Relaxed structures from a DFT study of SiC adsorbed on Si-terminated NbSi2(10-12)

They can include metastable forms and reference structures, such as a clean host or a free molecule. Learned potentials proposed many of the starting structures, and made any amorphous part.

A slab (CNb27Si61), relaxed in rev-vdW-DF2 with the first 45 atoms held:
89
Lattice="14.3393 0 0 -4.658 10.7008 0 0 0 22.5" pbc="T T F"
Si 10.837 1.617 6
Si 6.56 2.243 6.037
Si -0.275 5.184 6
Si 9.787 5.81 6.037
Si 2.952 8.751 6
Si -1.325 9.377 6.037
Si 13.782 0.504 6.487
Si 2.67 4.071 6.487
Si 5.897 7.638 6.487
Nb 8.364 0.541 6.881
Si 4.105 1.081 6.863
Nb 11.592 4.108 6.881
Si 7.332 4.648 6.863
Nb 0.479 7.674 6.881
Si 10.559 8.215 6.863
Nb 0.284 2.986 7.313
Nb 3.511 6.553 7.313
Nb 6.738 10.12 7.313
Nb 1.702 0.082 7.744
Nb 4.929 3.648 7.744
Nb 8.156 7.215 7.744
Si 9.119 3.031 7.763
Si -1.993 6.598 7.763
Si 1.234 10.165 7.763
Si 12.238 1.901 8.138
Si 1.126 5.468 8.138
Si 4.353 9.035 8.138
Si 6.803 2.023 8.588
Si 2.526 2.649 8.626
Si 10.03 5.59 8.588
Si 5.753 6.216 8.626
Si -1.082 9.157 8.588
Si 8.981 9.783 8.626
Si 9.748 0.911 9.076
Si -1.364 4.478 9.076
Si 1.863 8.045 9.076
Nb 4.331 0.947 9.47
Si 0.071 1.487 9.451
Nb 7.558 4.514 9.47
Si 3.298 5.054 9.451
Nb 10.785 8.081 9.47
Si 6.525 8.621 9.451
Nb 10.589 3.393 9.901
Nb -0.523 6.96 9.901
Nb 2.704 10.526 9.901
Nb 11.992 0.493 10.301
Si 5.09 3.424 10.325
Nb 0.893 4.054 10.322
Si 8.319 6.99 10.325
Nb 4.125 7.633 10.308
Si -2.789 10.573 10.332
Si 8.221 2.298 10.708
Si 11.452 5.867 10.721
Si 0.348 9.413 10.706
Si 2.748 2.429 11.184
Si 12.811 3.063 11.224
Si 5.959 5.999 11.249
Si 1.718 6.613 11.156
Si 9.171 9.577 11.249
Si 4.949 10.193 11.159
Si 5.706 1.305 11.715
Si 8.95 4.89 11.715
Si -2.216 8.501 11.768
Nb 0.286 1.387 11.97
Nb 3.54 4.958 12.044
Nb 6.757 8.52 12.048
Si 10.405 1.895 12.149
Si -0.672 5.477 12.22
Si 2.584 9.054 12.216
Nb 3.356 0.237 12.439
Nb 6.6 3.766 12.414
Nb 9.806 7.335 12.42
Nb 7.951 0.894 12.866
Nb 11.213 4.435 12.878
Si 4.399 7.46 12.933
Nb 0.075 8.036 12.87
Si 12.22 0.377 12.951
Si 1.242 4.038 12.999
Si 4.21 2.696 13.16
Si 7.427 6.205 13.204
Si -3.847 9.788 13.34
Si 8.937 3.288 13.616
Si 2.029 6.549 13.581
Si -2.179 6.836 13.628
Si 5.072 9.909 13.577
Si 1.044 10.411 13.621
Si 12.98 2.654 13.774
C 0.524 2.583 13.923
Si 1.708 1.175 14.23

A slab (CNb27Si61), relaxed in rev-vdW-DF2 with the first 45 atoms held:
89
Lattice="14.3393 0 0 -4.658 10.7008 0 0 0 22.5" pbc="T T F"
Si 10.837 1.617 6
Si 6.56 2.243 6.037
Si -0.275 5.184 6
Si 9.787 5.81 6.037
Si 2.952 8.751 6
Si -1.325 9.377 6.037
Si 13.782 0.504 6.487
Si 2.67 4.071 6.487
Si 5.897 7.638 6.487
Nb 8.364 0.541 6.881
Si 4.105 1.081 6.863
Nb 11.592 4.108 6.881
Si 7.332 4.648 6.863
Nb 0.479 7.674 6.881
Si 10.559 8.215 6.863
Nb 0.284 2.986 7.313
Nb 3.511 6.553 7.313
Nb 6.738 10.12 7.313
Nb 1.702 0.082 7.744
Nb 4.929 3.648 7.744
Nb 8.156 7.215 7.744
Si 9.119 3.031 7.763
Si -1.993 6.598 7.763
Si 1.234 10.165 7.763
Si 12.238 1.901 8.138
Si 1.126 5.468 8.138
Si 4.353 9.035 8.138
Si 6.803 2.023 8.588
Si 2.526 2.649 8.626
Si 10.03 5.59 8.588
Si 5.753 6.216 8.626
Si -1.082 9.157 8.588
Si 8.981 9.783 8.626
Si 9.748 0.911 9.076
Si -1.364 4.478 9.076
Si 1.863 8.045 9.076
Nb 4.331 0.947 9.47
Si 0.071 1.487 9.451
Nb 7.558 4.514 9.47
Si 3.298 5.054 9.451
Nb 10.785 8.081 9.47
Si 6.525 8.621 9.451
Nb 10.589 3.393 9.901
Nb -0.523 6.96 9.901
Nb 2.704 10.526 9.901
Nb 12.01 0.485 10.333
Si 5.081 3.424 10.325
Nb 0.894 4.059 10.306
Si 8.321 6.99 10.334
Nb 4.116 7.621 10.299
Si -2.782 10.564 10.32
Si 8.227 2.302 10.707
Si 11.46 5.859 10.701
Si 0.332 9.437 10.712
Si 2.734 2.434 11.246
Si 12.827 3.072 11.197
Si 5.971 6.013 11.245
Si 1.722 6.628 11.175
Si 9.235 9.584 11.184
Si 4.96 10.183 11.17
Si 5.705 1.319 11.705
Si 8.928 4.892 11.703
Si -2.195 8.46 11.745
Nb 0.313 1.403 12.016
Nb 3.539 4.95 12.043
Nb 6.803 8.495 12.102
Si 10.453 1.895 12.206
Si -0.655 5.47 12.207
Si 2.578 9.035 12.206
Nb 3.357 0.204 12.418
Nb 6.583 3.75 12.419
Nb 9.779 7.36 12.434
Nb 7.968 0.88 12.856
Si 1.15 3.8 12.941
Nb 11.192 4.458 12.862
Si 4.381 7.364 12.92
Nb 0.076 8.023 12.866
Si 12.307 0.268 12.986
Si 4.177 2.622 13.214
Si -3.71 9.845 13.221
Si 7.25 6.007 13.405
Si 12.815 2.602 13.602
Si 8.935 3.267 13.611
Si 1.703 6.179 13.567
Si -2.184 6.835 13.609
Si 4.926 9.746 13.575
Si 1.033 10.424 13.598
C 8.027 7.561 13.771
Si 8.593 9.121 14.495

A slab (CNb27Si61), relaxed in rev-vdW-DF2 with the first 45 atoms held:
89
Lattice="14.3393 0 0 -4.658 10.7008 0 0 0 22.5" pbc="T T F"
Si 10.837 1.617 6
Si 6.56 2.243 6.037
Si -0.275 5.184 6
Si 9.787 5.81 6.037
Si 2.952 8.751 6
Si -1.325 9.377 6.037
Si 13.782 0.504 6.487
Si 2.67 4.071 6.487
Si 5.897 7.638 6.487
Nb 8.364 0.541 6.881
Si 4.105 1.081 6.863
Nb 11.592 4.108 6.881
Si 7.332 4.648 6.863
Nb 0.479 7.674 6.881
Si 10.559 8.215 6.863
Nb 0.284 2.986 7.313
Nb 3.511 6.553 7.313
Nb 6.738 10.12 7.313
Nb 1.702 0.082 7.744
Nb 4.929 3.648 7.744
Nb 8.156 7.215 7.744
Si 9.119 3.031 7.763
Si -1.993 6.598 7.763
Si 1.234 10.165 7.763
Si 12.238 1.901 8.138
Si 1.126 5.468 8.138
Si 4.353 9.035 8.138
Si 6.803 2.023 8.588
Si 2.526 2.649 8.626
Si 10.03 5.59 8.588
Si 5.753 6.216 8.626
Si -1.082 9.157 8.588
Si 8.981 9.783 8.626
Si 9.748 0.911 9.076
Si -1.364 4.478 9.076
Si 1.863 8.045 9.076
Nb 4.331 0.947 9.47
Si 0.071 1.487 9.451
Nb 7.558 4.514 9.47
Si 3.298 5.054 9.451
Nb 10.785 8.081 9.47
Si 6.525 8.621 9.451
Nb 10.589 3.393 9.901
Nb -0.523 6.96 9.901
Nb 2.704 10.526 9.901
Nb 11.989 0.489 10.29
Si 5.093 3.42 10.323
Nb 0.896 4.05 10.335
Si 8.32 6.992 10.329
Nb 4.125 7.63 10.3
Si -2.784 10.564 10.332
Si 8.217 2.299 10.706
Si 11.452 5.874 10.726
Si 0.339 9.418 10.709
Si 2.772 2.445 11.196
Si 12.837 3.064 11.228
Si 5.967 5.999 11.233
Si 1.72 6.614 11.157
Si 4.944 10.188 11.161
Si 9.179 9.578 11.255
Si 5.691 1.31 11.719
Si 8.954 4.893 11.714
Si -2.202 8.488 11.737
Nb 0.298 1.359 11.999
Nb 3.566 4.978 12.03
Nb 6.753 8.517 12.047
Si 10.414 1.889 12.152
Si 2.568 9.052 12.214
Si -0.627 5.443 12.258
Nb 6.595 3.767 12.403
Nb 9.811 7.334 12.435
Nb 3.291 0.251 12.489
Si 12.201 0.265 12.909
Nb 7.954 0.889 12.859
Nb 11.215 4.428 12.868
Si 4.378 7.425 12.925
Nb 0.079 8.042 12.866
Si 1.307 3.937 13.012
Si 4.232 2.69 13.207
Si 7.415 6.2 13.196
Si -3.797 9.677 13.394
Si 8.935 3.284 13.607
Si 1.933 6.424 13.57
Si -2.161 6.817 13.612
Si 4.979 9.813 13.569
Si 1.021 10.435 13.627
C 1.511 0.662 13.739
Si 12.852 2.499 13.729
Si 0.782 2.188 14.581
